Relaxed structures from a DFT study of an O vacancy holding one H in amorphous InGaZnO4 (cooled at 3 K/ps)

They can include metastable forms and reference structures, such as a clean host or a free molecule. Learned potentials proposed many of the starting structures, and made any amorphous part.

A periodic cell (24 Ga, 1 H, 24 In, 95 O and 24 Zn atoms, charge -1), relaxed in HSE06:
168
Lattice="12.8984 0 0 0 12.8984 0 0 0 12.8984" pbc="T T T"
Zn 5.834 8.291 0.084
O 9.709 11.953 0.117
O 1.498 2.995 0.231
Zn 3.27 6.653 0.239
O 11.375 1.362 0.337
O 4.681 2.293 0.346
O 7.703 4.277 0.347
Ga 7.871 12.211 0.295
Zn 8.028 6.301 0.38
O 12.643 7.137 0.399
O 11.576 4.072 0.477
O 5.816 12.235 0.557
Ga 10.903 7.705 0.805
O 7.815 1.061 0.987
O 9.739 6.387 1.098
Zn 5.832 4.814 1.2
O 4.895 9.544 1.17
Ga 0.886 12.161 1.304
In 12.792 2.395 1.453
O 3.919 5.123 1.523
O 6.465 6.838 1.463
O 7.682 10.7 1.469
In 3.152 3.132 1.594
Zn 10.647 12.889 1.615
O 2.577 7.706 1.731
O 12.092 11.559 1.729
In 5.788 1.125 1.779
In 8.391 2.831 1.835
O 0.966 5.26 1.871
Zn 3.154 9.538 2.041
O 2.35 11.318 1.98
Zn 10.833 5.012 2.079
Ga 5.939 10.686 2.099
O 10.736 8.909 2.198
O 0.898 0.813 2.349
In 0.612 7.331 2.424
Zn 9.066 9.893 2.42
O 6.463 3.14 2.586
O 3.977 1.528 2.819
Zn 3.366 6.366 3.035
Zn 3.337 12.556 3.05
O 10.146 1.235 3.113
O 12.183 3.45 3.132
O 9.487 3.978 3.088
O 11.668 6.518 3.129
O 5.296 12.111 3.094
In 11.934 10.274 3.336
O 2.138 3.32 3.441
In 6.716 7.57 3.393
Ga 0.791 4.545 3.609
O 6.149 9.55 3.72
O 8.721 8.382 3.778
O 9.886 11.146 3.8
O 7.166 0.949 3.865
Ga 10.437 7.57 3.99
O 1.636 6.302 4.13
O 3.253 9.626 4.062
Zn 8.93 0.054 4.195
Zn 0.699 0.325 4.199
Ga 11.046 2.47 4.207
O 4.764 6.915 4.191
O 7.131 5.822 4.428
Ga 6.364 2.596 4.459
O 4.898 3.768 4.732
In 3.373 2.282 4.775
Ga 6.068 12.534 4.768
O 2.568 0.19 4.891
In 8.79 4.778 4.943
In 1.378 9.785 4.858
O 12.769 11.555 4.897
Ga 4.81 9.68 4.999
Ga 5.431 5.476 5.099
O 12.339 1.436 5.241
O 11.106 8.919 5.19
O 10.074 6.356 5.397
In 9.045 9.935 5.379
O 7.621 11.632 5.4
O 0.314 4.505 5.511
O 5.271 1.247 5.588
O 10.421 3.507 5.638
O 4.864 11.425 5.702
O 7.521 3.265 5.758
Ga 1.274 6.109 5.938
H 0.983 8.498 6.03
O 9.561 0.627 6.081
In 11.428 12.539 6.191
Zn 11.453 5.172 6.323
Ga 3.291 12.14 6.343
Zn 0.559 2.699 6.359
O 2.475 2.802 6.558
O 7.979 8.667 6.623
O 5.086 8.855 6.62
Zn 9.168 2.398 6.666
O 2.221 10.694 6.689
O 2.825 6.061 6.838
O 12.699 6.736 6.824
Ga 11.999 8.442 6.784
O 5.434 5.584 6.929
Zn 9.064 7.162 7.004
O 10.052 10.994 7.018
In 8.214 12.277 7.301
O 8.529 5.392 7.411
Ga 5.211 1.301 7.489
In 6.798 4.211 7.726
In 4.311 7.242 7.705
Ga 6.593 9.132 7.721
O 3.745 0.229 7.818
In 3.349 4.199 7.837
O 10.612 7.988 7.98
O 12.731 9.639 8.047
O 6.826 0.743 8.095
O 12.522 2.52 8.064
O 5.084 3.039 8.059
O 12.147 12.475 8.111
Ga 1.656 9.929 8.261
O 8.533 2.915 8.376
O 7.1 10.732 8.435
O 11.304 5.013 8.502
O 1.477 4.71 8.766
O 5.94 7.887 8.922
O 2.661 8.366 8.9
In 11.061 10.794 8.902
Ga 12.554 1.017 9.133
Ga 12.755 3.995 9.108
Ga 11.327 6.802 9.187
In 9.247 4.71 9.32
O 9.033 12.583 9.281
O 3.951 5.78 9.409
Zn 2.897 12.864 9.566
In 1.887 6.506 9.698
O 2.241 10.968 9.677
In 8.032 1.458 9.774
O 7.159 4.945 9.87
O 1.29 0.984 9.956
Ga 8.021 11.138 9.963
O 12.848 7.127 10.116
O 9.372 9.942 10.247
O 9.874 6.469 10.271
O 11.308 1.27 10.46
In 5.931 6.602 10.549
O 3.375 2.906 10.689
In 3.379 9.259 10.83
O 11.887 11.136 10.805
O 4.322 0.195 10.943
O 12.748 3.76 10.94
O 6.5 2.229 10.978
O 9.059 3.237 10.968
Zn 9.118 8.088 10.991
Zn 3.764 4.693 11.149
O 5.122 10.18 11.098
Zn 0.96 11.055 11.204
Zn 1.576 2.353 11.259
O 7.272 12.035 11.361
Ga 4.714 1.917 11.452
Ga 7.125 3.9 11.497
O 2.143 5.774 11.73
Zn 12.814 8.284 11.695
Ga 5.391 11.82 11.707
Zn 11.909 0.026 11.823
In 10.934 2.868 11.764
O 4.376 7.573 11.774
O 7.408 7.565 11.826
O 1.54 9.28 11.776
O 5.528 4.946 11.933
Zn 10.413 10.528 11.993
O 10.77 8.647 12.124
O 0.841 12.523 12.432
In 0.445 5.057 12.752

A periodic cell (24 Ga, 24 In, 96 O and 24 Zn atoms), relaxed in r2SCAN:
168
Lattice="12.8984 0 0 0 12.8984 0 0 0 12.8984" pbc="T T T"
Zn 5.854 8.3 0.122
O 9.693 11.943 0.133
O 1.518 2.985 0.233
Zn 3.325 6.625 0.264
Ga 7.861 12.203 0.303
O 11.461 1.313 0.355
O 4.66 2.285 0.375
O 7.745 4.258 0.41
Zn 8.039 6.285 0.422
O 11.57 4.046 0.537
O 12.667 7.121 0.452
O 5.825 12.24 0.563
Ga 10.917 7.678 0.841
O 7.84 1.048 1.014
O 9.75 6.357 1.147
O 4.856 9.56 1.172
Zn 5.873 4.77 1.269
O 7.647 10.63 1.412
Ga 0.857 12.095 1.415
In 12.827 2.403 1.496
O 6.457 6.83 1.476
Zn 10.598 0.015 1.598
In 3.144 3.139 1.649
O 3.964 5.101 1.58
O 2.624 7.642 1.743
In 5.812 1.136 1.8
O 12.035 11.577 1.778
In 8.452 2.806 1.909
O 0.998 5.169 1.894
Zn 10.844 4.997 2.14
Zn 3.186 9.442 2.12
Ga 5.93 10.668 2.118
O 10.701 8.878 2.232
O 0.978 0.807 2.356
Zn 8.987 9.797 2.385
O 2.193 11.209 2.383
In 0.664 7.259 2.474
O 6.492 3.15 2.62
O 4.005 1.534 2.886
O 10.09 1.267 3.09
Zn 3.448 6.361 3.074
O 5.274 12.091 3.106
Zn 3.347 12.613 3.057
O 12.203 3.436 3.189
O 9.55 3.938 3.224
O 11.688 6.472 3.178
In 6.741 7.529 3.417
In 11.697 10.362 3.415
O 2.101 3.226 3.515
O 0.456 9.082 3.501
Ga 0.809 4.518 3.664
O 6.21 9.547 3.742
O 8.716 8.34 3.805
O 9.72 11.164 3.768
O 7.122 0.943 3.885
Ga 10.467 7.567 4.002
O 1.732 6.213 4.13
O 3.337 9.42 4.118
Zn 8.883 0.072 4.192
Zn 0.68 0.492 4.212
Ga 10.944 2.554 4.208
O 4.812 6.923 4.263
O 7.152 5.744 4.411
Ga 6.377 2.609 4.496
In 1.621 10.378 4.605
O 4.899 3.759 4.791
O 12.76 11.618 4.823
Ga 6.031 12.521 4.796
O 2.522 0.064 4.937
In 3.384 2.263 4.864
Ga 4.878 9.613 5.044
In 8.812 4.801 5.093
Ga 5.463 5.464 5.164
O 11.029 9.002 5.186
O 12.285 1.469 5.264
In 8.942 9.927 5.379
O 7.571 11.632 5.448
O 10.126 6.41 5.475
O 0.321 4.548 5.593
O 5.244 1.212 5.655
O 10.455 3.534 5.737
O 4.842 11.382 5.714
O 7.532 3.22 5.825
Ga 1.377 6.112 5.937
O 9.541 0.633 6.063
In 11.424 12.57 6.207
Zn 11.519 5.273 6.349
Zn 0.506 2.719 6.393
Ga 3.319 12.108 6.434
O 2.426 2.731 6.636
Zn 9.211 2.386 6.727
O 12.888 7.025 6.665
O 7.959 8.641 6.669
O 5.102 8.847 6.691
O 2.212 10.628 6.668
O 2.931 5.966 6.818
Ga 11.885 8.539 6.786
O 5.564 5.611 6.982
O 10.067 10.996 7.004
Zn 9.046 7.156 7.071
In 8.223 12.281 7.326
O 8.563 5.361 7.426
Ga 5.23 1.265 7.563
In 4.351 7.194 7.746
In 6.818 4.156 7.794
Ga 6.596 9.126 7.796
O 3.756 0.189 7.9
In 3.318 4.13 7.939
O 10.598 7.995 8.018
O 12.722 9.701 7.986
O 12.488 2.547 8.11
O 5.08 3.009 8.107
O 12.183 12.503 8.117
O 6.849 0.729 8.181
Ga 1.644 9.895 8.274
O 8.583 2.877 8.44
O 11.36 5.112 8.457
O 7.108 10.737 8.471
O 1.457 4.76 8.773
O 2.674 8.352 8.892
In 11.032 10.88 8.944
O 5.939 7.9 9.006
Ga 12.744 4.037 9.131
Ga 12.548 1.04 9.166
Ga 11.335 6.855 9.256
O 9.117 12.525 9.29
In 9.291 4.692 9.351
O 3.968 5.753 9.452
Zn 2.866 12.853 9.631
O 2.248 10.944 9.68
In 1.913 6.523 9.768
In 8.082 1.403 9.869
O 7.201 4.923 9.912
O 1.266 0.968 10.039
Ga 8.034 11.12 10.001
O 12.867 7.169 10.161
O 9.895 6.455 10.33
O 9.384 9.928 10.308
O 11.31 1.228 10.51
In 5.972 6.577 10.601
O 3.381 2.918 10.658
In 3.454 9.246 10.822
O 11.932 11.129 10.844
O 4.3 0.203 10.969
O 6.505 2.218 11.019
O 9.066 3.203 11.022
O 12.727 3.785 10.962
Zn 9.136 8.085 11.054
O 5.202 10.187 11.105
Zn 3.798 4.683 11.207
Zn 0.998 10.971 11.239
Zn 1.596 2.372 11.285
O 7.292 12.135 11.333
Ga 4.713 1.928 11.47
Ga 7.162 3.874 11.555
Ga 5.409 11.846 11.701
Zn 12.064 0.021 11.844
In 10.944 2.836 11.818
O 2.171 5.751 11.773
O 4.413 7.562 11.802
Zn 12.846 8.289 11.763
O 1.613 9.215 11.802
O 7.438 7.564 11.882
O 5.559 4.919 11.988
Zn 10.449 10.531 12.043
O 10.811 8.643 12.163
O 0.946 12.388 12.531
In 0.442 5.052 12.776

A periodic cell (24 Ga, 1 H, 24 In, 95 O and 24 Zn atoms, charge +1), relaxed in r2SCAN:
168
Lattice="12.8984 0 0 0 12.8984 0 0 0 12.8984" pbc="T T T"
Zn 3.397 6.582 0.249
O 9.758 11.915 0.155
O 1.472 2.899 0.269
Ga 7.896 12.194 0.318
O 11.375 1.367 0.399
O 4.686 2.221 0.41
O 7.753 4.295 0.362
Zn 7.999 6.359 0.427
O 12.685 7.121 0.363
O 11.533 4.065 0.604
O 5.891 12.242 0.582
Ga 10.96 7.745 0.818
O 7.936 1.026 1.065
O 9.728 6.489 1.135
O 4.959 9.491 1.245
H 11.813 10.804 1.23
Zn 5.864 4.779 1.276
Ga 1.021 12.261 1.3
O 7.715 10.638 1.438
O 6.447 6.716 1.519
Zn 10.496 0.108 1.625
In 12.754 2.463 1.567
O 3.926 5.081 1.564
In 3.148 3.097 1.651
O 2.634 7.686 1.707
O 12.152 11.581 1.717
In 5.838 1.101 1.843
In 8.426 2.878 1.847
O 0.952 5.136 1.861
O 10.957 9.249 1.913
Zn 3.2 9.519 2.04
O 2.38 11.307 2.012
Zn 10.786 5.086 2.119
Ga 6.011 10.625 2.172
In 0.705 7.2 2.316
Zn 9.165 9.874 2.322
O 0.804 0.802 2.423
O 6.482 3.152 2.606
O 3.991 1.494 2.887
Zn 3.491 6.375 3.026
O 11.676 6.696 3.035
O 9.489 4.032 3.149
O 5.316 12.06 3.112
Zn 3.377 12.512 3.125
O 10.161 1.261 3.173
O 12.166 3.541 3.273
In 6.766 7.532 3.37
O 2.08 3.233 3.513
In 11.871 10.322 3.575
Ga 0.829 4.546 3.676
O 8.848 8.36 3.684
O 6.276 9.526 3.792
O 9.85 11.176 3.762
O 7.133 0.937 3.87
O 1.732 6.247 4.057
Ga 10.463 7.506 4.118
O 3.308 9.49 4.06
Zn 8.895 0.065 4.197
Zn 0.72 0.372 4.295
Ga 11.046 2.484 4.282
O 4.798 6.944 4.255
Ga 6.348 2.594 4.482
O 7.161 5.879 4.569
O 4.888 3.779 4.743
In 3.384 2.244 4.839
In 1.413 9.608 4.843
Ga 6.039 12.509 4.801
O 2.574 0.135 4.935
In 8.77 4.752 5.028
Ga 4.859 9.587 5.01
O 12.714 11.651 4.963
Ga 5.438 5.484 5.162
O 11.042 8.978 5.202
O 12.374 1.528 5.32
In 8.962 9.939 5.329
O 7.6 11.624 5.41
O 10.184 6.286 5.466
O 5.276 1.221 5.631
O 10.374 3.452 5.723
O 0.274 4.774 5.673
O 4.847 11.353 5.695
O 7.485 3.228 5.812
Ga 1.379 6.3 5.881
O 9.512 0.618 6.073
O 0.665 7.968 6.225
In 11.401 12.621 6.244
Zn 0.567 2.796 6.422
Zn 11.379 5.007 6.438
Ga 3.265 12.017 6.356
O 2.457 2.837 6.583
O 8.036 8.625 6.643
O 5.136 8.81 6.648
Zn 9.089 2.341 6.713
O 2.201 10.523 6.666
Ga 11.961 8.689 6.831
O 2.85 6.08 6.867
O 5.404 5.519 7.001
Zn 9.086 7.111 7.038
O 10.062 10.976 7.019
In 8.214 12.237 7.319
O 8.55 5.339 7.412
Ga 5.221 1.239 7.535
Ga 6.637 9.076 7.747
O 3.752 0.14 7.806
In 6.784 4.159 7.801
In 4.33 7.238 7.768
In 3.38 4.212 7.853
O 10.764 7.798 7.87
O 12.536 2.592 8.123
O 5.068 2.967 8.133
O 6.844 0.692 8.166
O 12.669 9.783 8.157
O 12.126 12.577 8.156
Ga 1.629 9.87 8.3
O 8.541 2.876 8.43
O 11.391 5.1 8.434
O 7.093 10.698 8.456
O 1.509 4.739 8.816
O 5.978 7.864 8.973
O 2.677 8.355 8.961
In 10.999 10.995 8.993
Ga 12.576 1.093 9.188
Ga 12.787 4.052 9.181
In 9.274 4.679 9.341
Ga 11.367 6.816 9.293
O 9.113 12.511 9.3
O 3.999 5.721 9.47
Zn 2.942 12.839 9.54
O 2.28 10.944 9.684
In 8.074 1.402 9.848
In 1.965 6.492 9.807
O 7.177 4.92 9.901
O 1.311 0.89 9.98
Ga 8.021 11.093 9.977
O 0.024 7.223 10.107
O 9.868 6.461 10.272
O 9.384 9.911 10.268
O 11.336 1.346 10.519
In 5.897 6.535 10.588
O 3.333 2.752 10.8
In 3.353 9.296 10.869
O 11.893 11.228 10.917
O 4.325 0.124 10.973
O 6.523 2.179 11.043
O 9.029 3.206 10.999
O 12.469 4.059 10.971
Zn 9.101 8.059 11.033
Zn 3.737 4.545 11.193
Zn 0.98 11.183 11.184
O 5.19 10.101 11.285
O 7.314 12.059 11.354
Ga 4.755 1.852 11.51
Ga 7.134 3.873 11.537
Zn 1.72 1.848 11.565
Zn 12.863 8.352 11.705
Ga 5.439 11.812 11.748
In 10.888 2.922 11.846
O 2.191 5.71 11.792
O 4.344 7.582 11.754
O 7.376 7.609 11.844
Zn 11.865 0.073 11.884
O 1.525 9.43 11.879
O 5.505 4.88 11.973
Zn 10.39 10.47 11.996
O 10.814 8.603 12.063
O 0.938 12.7 12.442
In 0.425 5.013 12.718
Zn 5.833 8.604 12.703

A periodic cell (24 Ga, 1 H, 24 In, 95 O and 24 Zn atoms, charge +1), relaxed in HSE06:
168
Lattice="12.8984 0 0 0 12.8984 0 0 0 12.8984" pbc="T T T"
Zn 3.366 6.595 0.236
O 9.756 11.913 0.185
O 1.482 2.888 0.28
O 7.736 4.308 0.332
Ga 7.899 12.191 0.342
O 11.37 1.383 0.401
O 4.695 2.217 0.416
Zn 7.99 6.381 0.421
O 12.676 7.117 0.364
O 11.546 4.061 0.582
O 5.889 12.249 0.599
Ga 10.964 7.771 0.83
O 7.929 1.032 1.078
O 9.727 6.514 1.102
Zn 5.844 4.801 1.247
O 4.965 9.492 1.258
H 11.798 10.779 1.294
Ga 1.007 12.247 1.329
O 3.907 5.075 1.542
O 6.465 6.702 1.548
O 7.716 10.651 1.472
Zn 10.519 0.115 1.636
In 12.756 2.46 1.555
In 3.157 3.09 1.643
O 2.606 7.685 1.71
In 5.836 1.096 1.85
In 8.381 2.902 1.799
O 12.147 11.567 1.751
O 0.931 5.124 1.852
O 10.965 9.266 1.932
O 2.373 11.303 2.034
Zn 10.771 5.1 2.068
Zn 3.206 9.513 2.056
Ga 6.015 10.618 2.191
In 0.693 7.169 2.304
O 0.784 0.8 2.431
Zn 9.167 9.885 2.36
O 6.473 3.139 2.603
O 3.993 1.492 2.88
Zn 3.477 6.363 3.016
O 11.659 6.718 3.011
O 9.466 4.041 3.071
O 5.319 12.052 3.126
Zn 3.382 12.511 3.132
O 10.207 1.216 3.221
O 12.178 3.513 3.266
In 6.76 7.527 3.384
O 2.106 3.245 3.501
In 11.871 10.324 3.617
Ga 0.828 4.527 3.668
O 8.842 8.363 3.701
O 6.262 9.509 3.801
O 9.846 11.155 3.809
O 7.134 0.927 3.882
O 1.713 6.233 4.045
Ga 10.457 7.513 4.116
O 3.308 9.459 4.08
Zn 8.902 0.067 4.226
O 4.803 6.906 4.233
Zn 0.711 0.366 4.307
Ga 11.093 2.445 4.294
Ga 6.352 2.581 4.477
O 7.177 5.898 4.595
O 4.903 3.768 4.739
In 3.394 2.249 4.824
In 1.419 9.596 4.84
Ga 6.043 12.506 4.81
O 2.573 0.146 4.937
In 8.778 4.734 4.944
Ga 4.857 9.594 5.022
O 12.665 11.682 4.984
Ga 5.453 5.469 5.153
O 11.037 8.965 5.218
O 12.396 1.534 5.359
O 10.168 6.263 5.431
In 8.971 9.944 5.364
O 7.595 11.62 5.44
O 5.275 1.22 5.626
O 10.364 3.449 5.676
O 0.27 4.773 5.673
O 4.835 11.356 5.695
O 7.493 3.253 5.781
Ga 1.382 6.29 5.87
O 9.507 0.619 6.111
O 0.678 7.957 6.216
In 11.389 12.637 6.274
Zn 0.596 2.804 6.442
Zn 11.36 4.995 6.427
Ga 3.259 12.028 6.355
O 2.487 2.859 6.564
Zn 9.078 2.365 6.693
O 8.046 8.636 6.667
O 5.141 8.811 6.655
O 2.193 10.534 6.66
Ga 11.98 8.672 6.825
O 2.847 6.089 6.868
O 5.398 5.524 6.989
Zn 9.087 7.101 7.008
O 10.051 10.991 7.053
In 8.205 12.24 7.339
O 8.555 5.343 7.427
Ga 5.214 1.256 7.525
O 3.75 0.153 7.801
In 3.394 4.228 7.834
In 6.791 4.183 7.779
In 4.332 7.239 7.759
O 10.792 7.753 7.835
Ga 6.637 9.08 7.758
O 12.582 2.58 8.145
O 5.081 2.989 8.108
O 12.672 9.775 8.149
O 6.831 0.7 8.154
O 12.115 12.58 8.174
Ga 1.631 9.872 8.292
O 8.524 2.897 8.414
O 11.392 5.074 8.434
O 7.099 10.696 8.475
O 1.522 4.732 8.813
O 5.966 7.861 8.968
O 2.67 8.351 8.955
In 11.014 10.985 8.993
Ga 12.603 1.083 9.203
Ga 12.799 4.051 9.184
In 9.259 4.694 9.339
Ga 11.37 6.792 9.274
O 9.076 12.549 9.321
O 3.992 5.732 9.454
Zn 2.966 12.823 9.546
O 2.279 10.935 9.678
In 8.055 1.437 9.813
In 1.96 6.488 9.786
O 7.17 4.933 9.893
O 1.328 0.861 10.004
Ga 8.032 11.106 9.987
O 0.022 7.204 10.089
O 9.869 6.472 10.251
O 9.402 9.931 10.256
O 11.374 1.356 10.533
In 5.893 6.547 10.584
O 3.356 2.75 10.813
In 3.331 9.285 10.854
O 11.892 11.239 10.905
O 4.348 0.127 10.982
O 6.537 2.186 11.04
O 9.05 3.227 10.978
O 12.483 4.06 10.971
Zn 9.113 8.068 11.033
Zn 3.732 4.556 11.168
Zn 0.977 11.174 11.189
O 5.135 10.111 11.3
O 7.309 11.99 11.399
Ga 4.773 1.851 11.52
Ga 7.127 3.89 11.513
Zn 1.745 1.856 11.564
O 4.333 7.583 11.741
Zn 12.851 8.328 11.692
In 10.898 2.925 11.831
O 2.175 5.713 11.774
O 7.367 7.625 11.831
O 1.514 9.409 11.848
Ga 5.438 11.806 11.773
Zn 11.886 0.081 11.895
O 5.499 4.892 11.948
Zn 10.398 10.493 11.99
O 10.812 8.622 12.077
O 0.928 12.665 12.471
In 0.425 5.009 12.711
Zn 5.806 8.638 12.671

A periodic cell (24 Ga, 1 H, 24 In, 95 O and 24 Zn atoms, charge +1), relaxed in r2SCAN:
168
Lattice="12.8984 0 0 0 12.8984 0 0 0 12.8984" pbc="T T T"
O 1.492 2.91 0.245
Zn 3.364 6.592 0.234
O 7.799 4.25 0.34
O 11.363 1.327 0.409
O 4.675 2.22 0.385
Zn 8.056 6.305 0.401
O 12.691 7.078 0.37
Ga 7.85 12.153 0.369
O 9.685 11.706 0.455
O 11.566 4.014 0.596
O 5.804 12.189 0.625
Ga 10.968 7.664 0.844
O 7.852 1.004 1.026
O 9.77 6.373 1.146
Zn 5.865 4.733 1.182
O 6.413 6.729 1.369
O 4.943 9.361 1.367
O 7.6 10.531 1.392
Ga 0.931 12.159 1.41
In 12.782 2.416 1.545
O 3.941 5.06 1.52
In 3.143 3.09 1.659
O 2.617 7.657 1.707
Zn 10.689 12.895 1.71
In 5.806 1.105 1.83
In 8.435 2.816 1.839
O 0.993 5.104 1.836
O 12.134 11.536 1.795
Zn 9.328 10.099 1.957
Zn 3.155 9.483 2.095
Ga 5.923 10.658 2.128
O 2.36 11.259 2.094
Zn 10.843 5.008 2.154
O 10.85 8.935 2.215
In 0.703 7.165 2.332
O 0.9 0.822 2.431
O 6.485 3.153 2.567
O 3.995 1.496 2.897
Zn 3.486 6.318 2.99
O 11.749 6.558 3.128
O 5.275 12.043 3.149
Zn 3.33 12.541 3.123
O 10.159 1.221 3.184
O 12.179 3.509 3.236
O 9.523 3.93 3.164
In 6.673 7.473 3.255
O 2.088 3.22 3.52
In 11.775 10.417 3.532
Ga 0.823 4.521 3.647
O 8.7 8.18 3.578
O 9.664 11.146 3.673
O 7.109 0.947 3.864
Ga 10.443 7.597 3.942
O 6.314 9.523 3.878
O 1.781 6.178 4.043
O 3.305 9.453 4.111
Zn 8.88 0.069 4.204
Ga 10.995 2.523 4.242
O 4.78 6.935 4.218
Zn 0.688 0.397 4.287
Ga 6.342 2.622 4.444
O 7.109 5.792 4.431
O 4.866 3.773 4.715
In 1.374 9.686 4.813
In 8.326 9.841 4.801
Ga 5.98 12.559 4.818
In 3.369 2.244 4.867
O 2.543 0.148 4.964
In 8.765 4.787 4.992
O 12.662 11.679 4.978
Ga 5.422 5.472 5.133
O 11.09 9.001 5.109
Ga 4.83 9.607 5.058
O 12.356 1.571 5.315
O 10.154 6.354 5.361
O 7.535 11.679 5.439
O 5.255 1.245 5.643
O 0.266 4.749 5.643
H 12.645 7.82 5.587
O 10.365 3.477 5.716
O 4.817 11.37 5.729
O 7.489 3.235 5.776
Ga 1.439 6.209 5.855
O 9.518 0.547 6.13
O 0.557 7.837 6.128
Zn 11.358 5.104 6.337
In 11.468 12.716 6.31
Zn 0.546 2.836 6.417
Ga 3.228 12.026 6.387
O 2.443 2.863 6.608
O 8.038 8.756 6.565
Zn 9.073 2.322 6.654
O 5.148 8.828 6.684
O 2.153 10.531 6.692
O 2.847 6.084 6.919
Zn 9.048 7.176 6.886
Ga 11.296 9.351 6.934
O 5.417 5.538 6.967
O 10.29 10.939 7.183
O 8.531 5.408 7.348
In 8.268 12.127 7.333
Ga 5.25 1.229 7.546
O 3.763 0.147 7.828
In 6.803 4.183 7.759
In 4.355 7.236 7.782
O 10.606 7.934 7.839
Ga 6.67 9.083 7.757
In 3.386 4.19 7.912
O 6.898 0.667 8.119
O 12.518 2.669 8.13
O 5.106 2.968 8.122
O 12.608 9.825 8.216
O 12.245 12.672 8.199
O 11.404 5.227 8.339
Ga 1.561 9.891 8.334
O 8.574 2.931 8.372
O 7.178 10.671 8.522
O 1.518 4.743 8.849
O 2.674 8.371 8.943
O 6.02 7.863 8.969
Ga 12.671 1.207 9.215
Ga 12.742 4.163 9.151
Ga 11.364 6.96 9.177
In 11.089 11.223 9.198
In 9.303 4.766 9.275
O 9.15 12.526 9.319
O 4.019 5.742 9.463
Zn 2.961 12.811 9.563
O 2.272 10.937 9.721
In 8.099 1.448 9.768
In 1.954 6.521 9.786
O 7.216 4.937 9.867
O 1.378 0.931 10.027
O 0.011 7.275 10.062
Ga 8.079 11.1 10.057
O 9.918 6.53 10.231
O 9.479 9.992 10.393
O 11.418 1.327 10.553
In 5.965 6.548 10.592
O 3.413 2.802 10.747
O 9.07 3.232 10.929
O 12.416 4.114 10.939
In 3.405 9.254 10.857
O 4.373 0.139 10.955
O 6.572 2.181 11.008
Zn 9.167 8.107 11.054
O 11.992 11.272 11.071
Zn 3.775 4.598 11.19
O 5.202 10.076 11.34
Zn 1.093 11.121 11.335
O 7.322 12.051 11.413
Ga 4.806 1.873 11.48
Ga 7.202 3.869 11.495
Zn 1.83 1.919 11.556
Zn 12.873 8.313 11.722
In 10.89 2.913 11.837
O 2.188 5.719 11.765
O 4.392 7.545 11.762
O 7.449 7.588 11.842
Ga 5.432 11.794 11.756
Zn 12.129 0.161 11.931
O 5.565 4.858 11.944
O 1.586 9.325 11.887
Zn 10.53 10.52 12.139
O 10.844 8.628 12.171
O 1.073 12.65 12.542
In 0.43 4.993 12.701
Zn 5.866 8.449 12.849
